Relaxed structures: P63/mcm Y5Si3(10-10) on P63/mmc Tm(10-11)

3 cells of Y5Si3(10-10) on 7 of Tm(10-11), with [1-210] along [1-10-1]; the film is strained by −0.2% and −3.0% in the plane and +1.0% along its normal. The learned potential PET-MAD placed the film on the substrate, for up to three pairs of terminations. DFT then relaxed up to 6 Å on each side of the interface, with the rest of the substrate held and the rest of the film rigid, and the same atoms of each slab alone.

The interface (36 Si, 70 Tm and 60 Y atoms), relaxed in r2SCAN+rVV10:
166
Lattice="-5.3218 -6.2926 0 14.1915 -12.5851 0 0 0 40.32" pbc="T T F"
Tm 8.875 -17.865 6.791
Tm 3.553 -11.572 6.791
Tm 7.101 -11.572 6.791
Tm 10.649 -11.572 6.791
Tm -1.769 -5.279 6.791
Tm 1.779 -5.279 6.791
Tm 5.327 -5.279 6.791
Tm 5.321 -14.495 7.227
Tm 8.869 -14.495 7.227
Tm 12.416 -14.495 7.227
Tm -0.001 -8.202 7.227
Tm 3.547 -8.202 7.227
Tm 7.095 -8.202 7.227
Tm 1.773 -1.91 7.227
Tm 7.098 -16.389 9.448
Tm 10.646 -16.389 9.448
Tm 1.776 -10.097 9.448
Tm 5.324 -10.096 9.448
Tm 8.872 -10.096 9.448
Tm 0.002 -3.804 9.448
Tm 3.55 -3.804 9.448
Tm 3.546 -13.012 9.915
Tm 7.094 -13.012 9.915
Tm 10.642 -13.012 9.915
Tm -1.776 -6.719 9.915
Tm 1.772 -6.719 9.915
Tm 5.32 -6.719 9.915
Tm -0.002 -0.426 9.915
Tm 5.322 -14.888 12.289
Tm 8.87 -14.888 12.289
Tm 0 -8.595 12.289
Tm 3.548 -8.595 12.289
Tm 7.096 -8.595 12.289
Tm -1.774 -2.303 12.289
Tm 1.774 -2.303 12.289
Tm 1.774 -11.491 12.736
Tm 5.322 -11.491 12.736
Tm 8.87 -11.491 12.736
Tm 12.418 -11.491 12.736
Tm -3.548 -5.199 12.736
Tm 0 -5.199 12.736
Tm 3.548 -5.199 12.736
Tm -1.731 -7.018 14.887
Tm 10.644 -13.372 15.014
Tm 1.764 -7.048 14.966
Tm 0.054 -0.843 15.032
Tm 3.559 -13.362 15.057
Tm 7.119 -13.348 15.064
Tm 5.248 -7.1 15.109
Tm -0.039 -10.042 15.323
Tm -1.763 -3.681 15.318
Tm 8.836 -16.289 15.388
Tm 3.54 -10.03 15.435
Tm 7.102 -9.987 15.444
Tm 10.617 -10.036 15.402
Tm 1.769 -3.756 15.353
Tm -3.532 -5.54 17.514
Tm 12.535 -12.038 17.701
Tm 1.675 -11.908 17.689
Tm -0.181 -5.553 17.704
Tm 5.42 -11.811 17.796
Tm -1.866 -8.365 17.761
Tm 1.551 -8.425 17.819
Tm 9.017 -11.996 17.938
Tm 3.345 -5.373 17.934
Tm 7.015 -15.055 18.016
Tm 10.726 -14.923 18.041
Tm 8.738 -8.485 18.162
Tm 0.203 -2.377 18.203
Tm 4.988 -8.361 18.293
Si -1.859 -3.797 20.002
Si 11.657 -10.958 20.203
Si 2.728 -7.52 20.218
Si 7.091 -7.072 20.221
Si 2.506 -3.119 20.228
Si 7.274 -11.668 20.285
Y 9.259 -16.86 20.542
Y 2.518 -10.427 20.641
Y -2.545 -6.534 20.756
Y 4.6 -12.684 20.9
Y -0.088 -8.547 20.851
Y 7.114 -14.523 21.076
Y 10.249 -13.306 21.132
Y 4.582 -5.639 21.235
Y 0.753 -5.134 21.165
Y -0.44 -1.409 21.246
Y 9.215 -9.802 21.328
Y 5.674 -9.31 21.399
Si 8.911 -15.224 23.138
Y 12.141 -11.107 23.116
Si 0.643 -10.2 23.14
Y 2.536 -7.843 23.137
Si -0.713 -6.773 23.142
Si -4.285 -5.932 23.086
Y -2.263 -3.741 23.069
Y 2.643 -2.82 23.129
Si 5.241 -14.313 23.244
Y 7.224 -11.976 23.179
Si 4.018 -10.901 23.189
Y 7.395 -6.895 23.15
Y 10.222 -13.412 24.896
Y 4.438 -5.582 24.924
Y 0.737 -5.037 24.927
Y -0.323 -1.394 24.902
Y 9.143 -9.761 24.969
Y 5.477 -9.203 24.963
Y 9.387 -16.839 25.595
Y 7.022 -14.742 25.592
Y 4.656 -12.644 25.595
Y 2.292 -10.547 25.592
Y -0.074 -8.449 25.595
Y -2.439 -6.352 25.592
Si 7.461 -11.79 26.032
Si 11.904 -11.398 26.029
Si 2.731 -7.596 26.032
Si 7.174 -7.202 26.029
Si -2 -3.4 26.032
Si 2.443 -3.007 26.029
Si 4.798 -14.935 27.603
Si 9.247 -14.544 27.607
Si 0.068 -10.74 27.603
Si 4.517 -10.349 27.607
Si -4.663 -6.545 27.603
Si -0.214 -6.154 27.607
Y 12.048 -13.691 28.041
Y 9.681 -11.595 28.042
Y 7.318 -9.496 28.041
Y 4.95 -7.4 28.042
Y 2.587 -5.301 28.041
Y 0.22 -3.205 28.042
Y 7.559 -16.558 28.701
Y 6.489 -12.927 28.703
Y 2.829 -12.363 28.701
Y 1.759 -8.732 28.703
Y -1.902 -8.168 28.701
Y -2.972 -4.537 28.703
Y 9.491 -14.267 30.474
Si 11.47 -11.947 30.508
Si 7.893 -11.244 30.51
Y 4.761 -10.072 30.474
Y 9.877 -8.926 30.474
Si 6.739 -7.752 30.508
Si 3.163 -7.049 30.51
Y 0.03 -5.877 30.474
Y 5.146 -4.731 30.474
Si 2.009 -3.557 30.508
Si -1.568 -2.854 30.51
Y 0.415 -0.536 30.474
Y 7.571 -16.525 32.455
Y 6.475 -12.963 32.459
Y 2.84 -12.33 32.455
Y 1.744 -8.768 32.459
Y -1.89 -8.135 32.455
Y -2.986 -4.573 32.459
Y 12.047 -13.693 32.893
Y 9.679 -11.599 32.893
Y 7.317 -9.497 32.893
Y 4.949 -7.404 32.893
Y 2.586 -5.303 32.893
Y 0.218 -3.209 32.893
Si 4.741 -15.071 33.288
Si 9.3 -14.418 33.288
Si 0.01 -10.876 33.288
Si 4.569 -10.223 33.288
Si -4.72 -6.681 33.288
Si -0.161 -6.028 33.288

The strained slab of P63/mcm Y5Si3(10-10) alone (36 Si and 60 Y atoms), relaxed in r2SCAN+rVV10:
96
Lattice="-5.3218 -6.2926 0 14.1915 -12.5851 0 0 0 26.88" pbc="T T F"
Si 7.339 -11.929 6.954
Si 11.906 -11.257 6.954
Si 2.609 -7.734 6.954
Si 7.176 -7.062 6.954
Si -2.122 -3.539 6.954
Si 2.445 -2.867 6.954
Y 9.328 -16.838 7.391
Y 6.963 -14.739 7.399
Y 4.597 -12.643 7.391
Y 2.232 -10.544 7.399
Y -0.133 -8.448 7.391
Y -2.498 -6.349 7.399
Y 10.163 -13.386 7.799
Y 9.087 -9.805 7.798
Y 5.432 -9.191 7.799
Y 4.357 -5.61 7.798
Y 0.702 -4.995 7.799
Y -0.374 -1.415 7.798
Si 8.736 -15.116 9.772
Si 5.19 -14.363 9.771
Y 7.173 -12.048 9.762
Y 12.075 -11.14 9.761
Si 4.005 -10.921 9.772
Si 0.46 -10.168 9.771
Y 2.442 -7.853 9.762
Y 7.345 -6.945 9.761
Si -0.725 -6.726 9.772
Si -4.271 -5.973 9.771
Y -2.288 -3.658 9.762
Y 2.614 -2.75 9.761
Y 10.15 -13.417 11.539
Y 9.098 -9.769 11.538
Y 5.419 -9.222 11.539
Y 4.367 -5.574 11.538
Y 0.689 -5.027 11.539
Y -0.363 -1.379 11.538
Y 9.327 -16.837 12.218
Y 6.963 -14.74 12.215
Y 4.597 -12.642 12.218
Y 2.232 -10.545 12.215
Y -0.134 -8.447 12.218
Y -2.498 -6.35 12.215
Si 7.402 -11.788 12.655
Si 11.845 -11.395 12.652
Si 2.672 -7.593 12.655
Si 7.114 -7.2 12.652
Si -2.059 -3.398 12.655
Si 2.384 -3.005 12.652
Si 4.739 -14.933 14.226
Si 9.188 -14.542 14.229
Si 0.008 -10.738 14.226
Si 4.457 -10.347 14.229
Si -4.722 -6.543 14.226
Si -0.273 -6.152 14.229
Y 11.989 -13.689 14.664
Y 9.621 -11.592 14.665
Y 7.258 -9.494 14.664
Y 4.891 -7.397 14.665
Y 2.528 -5.299 14.664
Y 0.16 -3.203 14.665
Y 7.5 -16.556 15.324
Y 6.43 -12.925 15.325
Y 2.769 -12.361 15.324
Y 1.699 -8.73 15.325
Y -1.961 -8.166 15.324
Y -3.031 -4.535 15.325
Y 9.432 -14.265 17.097
Si 11.411 -11.945 17.131
Si 7.834 -11.242 17.132
Y 4.702 -10.07 17.097
Y 9.817 -8.923 17.097
Si 6.68 -7.75 17.131
Si 3.103 -7.047 17.132
Y -0.029 -5.875 17.097
Y 5.087 -4.728 17.097
Si 1.95 -3.555 17.131
Si -1.627 -2.852 17.132
Y 0.356 -0.533 17.097
Y 7.511 -16.523 19.078
Y 6.416 -12.961 19.081
Y 2.781 -12.328 19.078
Y 1.685 -8.766 19.081
Y -1.95 -8.133 19.078
Y -3.045 -4.571 19.081
Y 11.988 -13.69 19.516
Y 9.62 -11.597 19.515
Y 7.257 -9.495 19.516
Y 4.889 -7.402 19.515
Y 2.527 -5.3 19.516
Y 0.159 -3.207 19.515
Si 4.681 -15.069 19.911
Si 9.241 -14.416 19.911
Si -0.049 -10.874 19.911
Si 4.51 -10.221 19.911
Si -4.78 -6.679 19.911
Si -0.22 -6.026 19.911

The interface (36 Si, 70 Tm and 60 Y atoms), relaxed in r2SCAN+rVV10:
166
Lattice="-5.3218 -6.2926 0 14.1915 -12.5851 0 0 0 40.32" pbc="T T F"
Tm 8.875 -17.865 6.918
Tm 3.553 -11.572 6.918
Tm 7.101 -11.572 6.918
Tm 10.649 -11.572 6.918
Tm -1.769 -5.279 6.918
Tm 1.779 -5.279 6.918
Tm 5.327 -5.279 6.918
Tm 5.321 -14.495 7.354
Tm 8.869 -14.495 7.354
Tm 12.416 -14.495 7.354
Tm -0.001 -8.202 7.354
Tm 3.547 -8.202 7.354
Tm 7.095 -8.202 7.354
Tm 1.773 -1.91 7.354
Tm 7.098 -16.389 9.575
Tm 10.646 -16.389 9.575
Tm 1.776 -10.097 9.575
Tm 5.324 -10.096 9.575
Tm 8.872 -10.096 9.575
Tm 0.002 -3.804 9.575
Tm 3.55 -3.804 9.575
Tm 3.546 -13.012 10.042
Tm 7.094 -13.012 10.042
Tm 10.642 -13.012 10.042
Tm -1.776 -6.719 10.042
Tm 1.772 -6.719 10.042
Tm 5.32 -6.719 10.042
Tm -0.002 -0.426 10.042
Tm 5.322 -14.888 12.417
Tm 8.87 -14.888 12.417
Tm 0 -8.595 12.417
Tm 3.548 -8.595 12.417
Tm 7.096 -8.595 12.417
Tm -1.774 -2.303 12.417
Tm 1.774 -2.303 12.417
Tm 1.774 -11.491 12.864
Tm 5.322 -11.491 12.864
Tm 8.87 -11.491 12.864
Tm 12.418 -11.491 12.864
Tm -3.548 -5.199 12.864
Tm 0 -5.199 12.864
Tm 3.548 -5.199 12.864
Tm 10.796 -13.408 14.942
Tm 3.538 -13.556 14.973
Tm 5.204 -7.165 15.003
Tm 7.227 -13.461 15.233
Tm -1.729 -7.068 15.235
Tm 1.703 -7.059 15.195
Tm 3.367 -9.874 15.313
Tm 7.033 -9.922 15.292
Tm -1.723 -3.811 15.333
Tm -0.148 -10.035 15.446
Tm 0.019 -0.755 15.387
Tm 1.806 -3.618 15.498
Tm 9.082 -16.203 15.837
Tm 10.647 -10.14 15.934
Tm 5.002 -11.811 17
Tm 1.646 -12.011 17.23
Tm 9.852 -13.334 17.931
Tm 3.393 -6.102 17.908
Tm 0.262 -5.136 17.875
Tm -1.602 -2.383 18.088
Tm 7.813 -11.054 18.16
Tm 5.355 -8.733 18.154
Tm -3.049 -5.666 18.233
Tm 1.913 -9.159 18.32
Tm 12.91 -11.577 18.36
Tm 8.807 -8.01 18.374
Tm 6.801 -14.418 18.544
Tm -1.647 -9.149 18.46
Y 5.037 -11.486 20.232
Si 2.261 -4.765 20.244
Y 9.783 -15.69 20.301
Si 11.692 -13.357 20.339
Y 5.631 -5.932 20.295
Si -1.17 -4.221 20.274
Y 0.765 -1.911 20.256
Si 8.366 -12.753 20.414
Y 10.258 -10.47 20.369
Si 7.125 -9.267 20.403
Si 3.557 -8.119 20.359
Y 0.411 -7.079 20.388
Y -2.605 -5.905 22.034
Y 7.924 -17.992 22.059
Y 6.842 -14.373 22.114
Y 3.221 -13.784 22.091
Y 2.138 -9.967 22.077
Y -1.559 -9.493 22.062
Y 7.645 -10.949 22.747
Y 5.344 -8.73 22.691
Y -1.792 -2.503 22.713
Y 2.982 -6.595 22.808
Y 0.588 -4.536 22.771
Y 10.05 -13.014 22.864
Si 9.593 -15.955 23.181
Si 4.837 -11.695 23.166
Si 10.454 -10.044 23.231
Si 0.147 -7.5 23.205
Si 5.792 -5.764 23.158
Si 1.011 -1.592 23.153
Si 7.808 -13.176 24.797
Si 12.3 -12.793 24.78
Si 3.108 -8.957 24.759
Si 7.541 -8.578 24.763
Si -1.641 -4.769 24.768
Si 2.807 -4.35 24.78
Y 7.381 -16.108 25.205
Y 5.018 -14.009 25.203
Y 2.651 -11.913 25.205
Y 0.288 -9.814 25.203
Y -2.079 -7.718 25.205
Y -4.443 -5.619 25.203
Y 10.58 -14.78 25.87
Y 9.514 -11.145 25.874
Y 5.849 -10.585 25.87
Y 4.784 -6.95 25.874
Y 1.119 -6.39 25.87
Y 0.053 -2.755 25.874
Si 9.138 -16.493 27.669
Si 5.629 -15.719 27.67
Y 7.571 -13.444 27.67
Y 12.522 -12.478 27.669
Si 4.408 -12.298 27.669
Si 0.899 -11.524 27.67
Y 2.84 -9.249 27.67
Y 7.791 -8.283 27.669
Si -0.323 -8.103 27.669
Si -3.832 -7.329 27.67
Y -1.89 -5.053 27.67
Y 3.061 -4.088 27.669
Y 10.579 -14.782 29.45
Y 5.848 -10.587 29.45
Y 1.118 -6.392 29.45
Y 9.519 -11.142 29.454
Y 4.789 -6.947 29.454
Y 0.058 -2.752 29.454
Y 7.386 -16.108 30.118
Y 5.02 -14.011 30.122
Y 2.655 -11.913 30.118
Y 0.289 -9.816 30.122
Y -2.075 -7.718 30.118
Y -4.441 -5.621 30.122
Si 7.825 -13.154 30.559
Si 12.268 -12.769 30.562
Si 3.095 -8.959 30.559
Si 7.537 -8.574 30.562
Si -1.636 -4.764 30.559
Si 2.807 -4.379 30.562
Si 9.586 -15.933 32.221
Si 4.856 -11.738 32.221
Si 10.503 -9.992 32.221
Si 0.125 -7.543 32.221
Si 5.772 -5.797 32.221
Si 1.042 -1.602 32.221
Y 10.047 -12.961 32.507
Y 7.678 -10.867 32.515
Y 5.317 -8.766 32.507
Y 2.947 -6.672 32.515
Y 0.586 -4.571 32.507
Y -1.783 -2.477 32.515
Y 7.875 -17.966 33.105
Y 6.9 -14.249 33.105
Y 3.144 -13.771 33.105
Y 2.169 -10.054 33.105
Y -1.586 -9.576 33.105
Y -2.561 -5.859 33.105

The strained slab of P63/mcm Y5Si3(10-10) alone (36 Si and 60 Y atoms), relaxed in r2SCAN+rVV10:
96
Lattice="-5.3218 -6.2926 0 14.1915 -12.5851 0 0 0 25.92" pbc="T T F"
Y 9.838 -15.434 6.535
Y 5.397 -11.31 6.529
Y 9.723 -10.265 6.479
Y 0.908 -7.37 6.479
Y 5.234 -6.325 6.529
Y 0.793 -2.201 6.535
Si 8.233 -12.64 6.748
Si 2.398 -4.995 6.748
Si 12.177 -13.907 6.759
Si 7.065 -9.084 6.772
Si 3.566 -8.55 6.772
Si -1.546 -3.728 6.759
Y 13.236 -11.783 8.331
Y -2.605 -5.851 8.332
Y 6.859 -14.364 8.391
Y 3.155 -13.762 8.444
Y 2.155 -10.164 8.444
Y -1.55 -9.563 8.391
Y 10.059 -13.01 9.002
Y 0.573 -4.625 9.002
Y 5.316 -8.817 9.118
Y 7.668 -10.931 9.157
Y 2.964 -6.704 9.157
Si 9.544 -15.991 9.389
Si 4.871 -11.773 9.405
Si 10.479 -10.082 9.363
Si 0.152 -7.552 9.363
Si 5.76 -5.862 9.406
Y -1.779 -2.524 9.368
Si 1.087 -1.644 9.389
Si 7.854 -13.242 11.074
Si 12.234 -12.753 11.076
Si 3.087 -9.019 11.098
Si 7.544 -8.616 11.097
Si -1.602 -4.881 11.077
Si 2.778 -4.393 11.073
Y 7.383 -16.159 11.495
Y 5.019 -14.061 11.494
Y 2.652 -11.964 11.495
Y 0.289 -9.866 11.494
Y -2.078 -7.769 11.495
Y -4.442 -5.671 11.494
Y 10.581 -14.832 12.16
Y 9.515 -11.196 12.164
Y 5.851 -10.637 12.16
Y 4.785 -7.001 12.164
Y 1.12 -6.442 12.16
Y 0.054 -2.806 12.164
Si 9.139 -16.545 13.96
Si 5.63 -15.77 13.961
Y 7.572 -13.495 13.961
Y 12.523 -12.529 13.96
Si 4.409 -12.35 13.96
Si 0.9 -11.575 13.961
Y 2.841 -9.3 13.961
Y 7.792 -8.334 13.96
Si -0.322 -8.155 13.96
Si -3.831 -7.38 13.961
Y -1.889 -5.105 13.961
Y 3.062 -4.139 13.96
Y 10.58 -14.833 15.741
Y 9.52 -11.193 15.745
Y 5.85 -10.638 15.741
Y 4.79 -6.998 15.745
Y 1.119 -6.443 15.741
Y 0.059 -2.803 15.745
Y 7.387 -16.159 16.408
Y 5.021 -14.063 16.412
Y 2.656 -11.964 16.408
Y 0.29 -9.868 16.412
Y -2.074 -7.769 16.408
Y -4.44 -5.673 16.412
Si 7.826 -13.206 16.85
Si 12.269 -12.82 16.853
Si 3.096 -9.011 16.85
Si 7.538 -8.625 16.853
Si -1.635 -4.816 16.85
Si 2.808 -4.43 16.853
Si 9.587 -15.984 18.512
Si 4.857 -11.789 18.512
Si 10.504 -10.043 18.511
Si 0.126 -7.594 18.512
Si 5.774 -5.848 18.511
Si 1.043 -1.653 18.511
Y 10.048 -13.013 18.797
Y 7.679 -10.918 18.805
Y 5.318 -8.818 18.797
Y 2.949 -6.723 18.805
Y 0.587 -4.622 18.797
Y -1.782 -2.528 18.805
Y 6.901 -14.3 19.396
Y 13.198 -11.725 19.396
Y 2.171 -10.105 19.396
Y 8.467 -7.53 19.396
Y -2.56 -5.91 19.396
Y 3.737 -3.335 19.396

The interface (36 Si, 70 Tm and 60 Y atoms), relaxed in r2SCAN+rVV10:
166
Lattice="-5.3218 -6.2926 0 14.1915 -12.5851 0 0 0 40.32" pbc="T T F"
Tm 8.875 -17.865 6.761
Tm 3.553 -11.572 6.761
Tm 7.101 -11.572 6.761
Tm 10.649 -11.572 6.761
Tm -1.769 -5.279 6.761
Tm 1.779 -5.279 6.761
Tm 5.327 -5.279 6.761
Tm 5.321 -14.495 7.197
Tm 8.869 -14.495 7.197
Tm 12.416 -14.495 7.197
Tm -0.001 -8.202 7.197
Tm 3.547 -8.202 7.197
Tm 7.095 -8.202 7.197
Tm 1.773 -1.91 7.197
Tm 7.098 -16.389 9.418
Tm 10.646 -16.389 9.418
Tm 1.776 -10.097 9.418
Tm 5.324 -10.096 9.418
Tm 8.872 -10.096 9.418
Tm 0.002 -3.804 9.418
Tm 3.55 -3.804 9.418
Tm 3.546 -13.012 9.884
Tm 7.094 -13.012 9.884
Tm 10.642 -13.012 9.884
Tm -1.776 -6.719 9.884
Tm 1.772 -6.719 9.884
Tm 5.32 -6.719 9.884
Tm -0.002 -0.426 9.884
Tm 5.322 -14.888 12.259
Tm 8.87 -14.888 12.259
Tm 0 -8.595 12.259
Tm 3.548 -8.595 12.259
Tm 7.096 -8.595 12.259
Tm -1.774 -2.303 12.259
Tm 1.774 -2.303 12.259
Tm 1.774 -11.491 12.706
Tm 5.322 -11.491 12.706
Tm 8.87 -11.491 12.706
Tm 12.418 -11.491 12.706
Tm -3.548 -5.199 12.706
Tm 0 -5.199 12.706
Tm 3.548 -5.199 12.706
Tm 3.545 -13.412 14.878
Tm 7.173 -13.41 14.891
Tm 10.749 -13.362 14.947
Tm 5.307 -7.185 14.91
Tm -1.79 -7.016 14.915
Tm 0.057 -0.71 14.945
Tm 1.707 -7.085 15.077
Tm -0.048 -10.051 15.242
Tm 7.089 -9.928 15.278
Tm 10.704 -9.929 15.285
Tm 1.743 -3.699 15.287
Tm 8.975 -16.244 15.495
Tm 3.443 -9.97 15.466
Tm -1.728 -3.736 15.593
Tm 5.328 -11.913 17.223
Tm 8.912 -11.744 17.323
Tm 1.71 -12.271 17.486
Tm 3.774 -5.692 17.539
Tm 12.421 -11.666 17.585
Tm -1.887 -8.526 17.689
Tm -0.02 -2.015 17.836
Tm 6.952 -14.636 18.049
Tm 8.964 -8.566 17.968
Tm 0.426 -5.485 18.027
Tm 10.625 -14.4 18.135
Tm -3.563 -5.541 18.11
Tm 1.226 -9.267 18.282
Tm 5.447 -8.86 18.293
Y 7.381 -11.739 20.214
Y 3.728 -11.399 20.205
Y -1.76 -3.657 20.288
Y 8.736 -15.941 20.355
Y 2.76 -7.57 20.366
Y -0.96 -7.213 20.416
Y 10.7 -10.679 20.663
Y 3.688 -4.273 20.743
Y 13.056 -12.848 20.904
Y 5.926 -6.478 20.916
Y 1.312 -2.228 20.902
Si 5.844 -14.022 21.026
Si 10.237 -13.658 21.129
Y 8.338 -8.492 21.148
Si 0.822 -5.205 21.202
Si 1.175 -9.759 21.254
Si 5.499 -9.428 21.269
Si -3.595 -5.573 21.256
Si 7.582 -16.773 22.911
Si 2.812 -12.462 22.912
Si 8.519 -10.895 22.882
Si -1.839 -8.403 22.942
Si 3.733 -6.571 22.93
Si -0.929 -2.477 22.912
Y 8.034 -13.821 23.207
Y 10.454 -15.857 23.345
Y 5.654 -11.723 23.283
Y 3.349 -9.544 23.321
Y -1.429 -5.413 23.349
Y 0.944 -7.506 23.356
Y 11.183 -12.478 23.92
Y 0.147 -10.877 23.945
Y 1.77 -4.116 23.926
Y 4.923 -15.16 23.951
Y 6.491 -8.266 23.999
Y -4.609 -6.692 23.95
Y 7.862 -16.456 25.779
Si 9.8 -14.179 25.778
Si 6.291 -13.404 25.779
Y 3.132 -12.261 25.779
Y 8.233 -11.129 25.779
Si 5.07 -9.984 25.778
Si 1.561 -9.209 25.779
Y -1.599 -8.066 25.779
Y 3.502 -6.934 25.779
Si 0.339 -5.789 25.778
Si -3.17 -5.014 25.779
Y -1.228 -2.739 25.779
Y 4.855 -15.121 27.578
Y 11.244 -12.469 27.576
Y 0.125 -10.926 27.578
Y 6.513 -8.274 27.576
Y -4.605 -6.731 27.578
Y 1.783 -4.079 27.576
Y 10.411 -15.892 28.245
Y 8.046 -13.795 28.242
Y 5.68 -11.697 28.245
Y 3.315 -9.6 28.242
Y 0.95 -7.502 28.245
Y -1.415 -5.404 28.242
Si 7.607 -16.732 28.654
Si 2.876 -12.537 28.654
Si 8.484 -10.854 28.657
Si -1.854 -8.342 28.654
Si 3.754 -6.659 28.657
Si -0.977 -2.463 28.657
Si 5.832 -13.992 30.337
Si 10.26 -13.594 30.342
Si 1.102 -9.797 30.337
Si 5.529 -9.399 30.342
Si -3.628 -5.602 30.337
Si 0.799 -5.204 30.342
Y 13.072 -12.744 30.627
Y 8.342 -8.549 30.627
Y 3.611 -4.353 30.627
Y 10.708 -10.647 30.671
Y 5.977 -6.452 30.671
Y 1.247 -2.257 30.671
Y 8.571 -15.612 31.32
Y 7.527 -11.982 31.321
Y 3.841 -11.417 31.32
Y 2.796 -7.787 31.321
Y -0.89 -7.222 31.32
Y -1.934 -3.592 31.321
Si 7.227 -17.251 33.028
Si 2.497 -13.056 33.028
Si 8.863 -10.339 33.028
Si -2.234 -8.861 33.028
Si 4.133 -6.144 33.028
Si -0.598 -1.949 33.028
Y 5.329 -14.489 33.206
Y 10.762 -13.098 33.205
Y 0.598 -10.293 33.206
Y 6.031 -8.903 33.205
Y -4.132 -6.098 33.206
Y 1.301 -4.708 33.205

The strained slab of P63/mcm Y5Si3(10-10) alone (36 Si and 60 Y atoms), relaxed in r2SCAN+rVV10:
96
Lattice="-5.3218 -6.2926 0 14.1915 -12.5851 0 0 0 25.92" pbc="T T F"
Y 8.521 -15.619 6.51
Y 7.592 -11.87 6.511
Y 3.789 -11.423 6.51
Y 2.86 -7.674 6.511
Y -0.941 -7.228 6.51
Y -1.869 -3.481 6.511
Y 13.112 -12.699 7.058
Y 10.725 -10.629 7.121
Y 8.383 -8.503 7.057
Y 5.993 -6.435 7.121
Y 3.653 -4.308 7.058
Y 1.263 -2.239 7.12
Si 5.895 -13.918 7.36
Si 10.274 -13.619 7.358
Si 1.165 -9.724 7.36
Si 5.544 -9.424 7.358
Si -3.566 -5.528 7.36
Si 0.814 -5.229 7.358
Si 7.626 -16.717 9.099
Si 2.895 -12.521 9.099
Si 8.505 -10.788 9.1
Si -1.835 -8.326 9.099
Si 3.774 -6.592 9.1
Si -0.956 -2.398 9.1
Y 10.432 -15.865 9.485
Y 8.081 -13.75 9.483
Y 5.701 -11.67 9.485
Y 3.351 -9.554 9.483
Y 0.97 -7.475 9.485
Y -1.38 -5.36 9.483
Y 4.896 -15.072 10.149
Y 11.267 -12.459 10.149
Y 0.167 -10.878 10.149
Y 6.537 -8.264 10.149
Y -4.564 -6.682 10.149
Y 1.806 -4.069 10.149
Y 7.891 -16.424 11.965
Si 9.829 -14.147 11.965
Si 6.32 -13.373 11.966
Y 3.161 -12.229 11.965
Y 8.262 -11.097 11.966
Si 5.099 -9.952 11.965
Si 1.59 -9.178 11.966
Y -1.57 -8.034 11.965
Y 3.531 -6.902 11.966
Si 0.368 -5.757 11.965
Si -3.141 -4.982 11.966
Y -1.199 -2.707 11.966
Y 4.884 -15.089 13.765
Y 11.273 -12.437 13.763
Y 0.154 -10.894 13.765
Y 6.542 -8.242 13.763
Y -4.577 -6.699 13.765
Y 1.812 -4.047 13.763
Y 10.44 -15.86 14.432
Y 8.075 -13.763 14.429
Y 5.709 -11.665 14.432
Y 3.344 -9.568 14.429
Y 0.979 -7.47 14.432
Y -1.386 -5.373 14.429
Si 7.636 -16.7 14.841
Si 2.905 -12.505 14.841
Si 8.513 -10.822 14.844
Si -1.825 -8.31 14.841
Si 3.783 -6.627 14.844
Si -0.948 -2.432 14.844
Si 5.862 -13.96 16.523
Si 10.289 -13.562 16.529
Si 1.131 -9.765 16.523
Si 5.558 -9.367 16.529
Si -3.599 -5.57 16.523
Si 0.828 -5.172 16.529
Y 13.101 -12.712 16.813
Y 8.371 -8.517 16.813
Y 3.64 -4.322 16.813
Y 10.737 -10.615 16.857
Y 6.006 -6.42 16.857
Y 1.276 -2.225 16.857
Y 8.6 -15.58 17.507
Y 7.556 -11.95 17.508
Y 3.87 -11.385 17.507
Y 2.825 -7.755 17.508
Y -0.861 -7.19 17.507
Y -1.905 -3.56 17.508
Si 7.256 -17.219 19.214
Si 2.526 -13.024 19.214
Si 8.892 -10.307 19.215
Si -2.205 -8.829 19.214
Si 4.162 -6.112 19.215
Si -0.569 -1.917 19.215
Y 5.358 -14.457 19.393
Y 10.791 -13.066 19.391
Y 0.627 -10.262 19.393
Y 6.06 -8.871 19.391
Y -4.103 -6.067 19.393
Y 1.33 -4.676 19.391
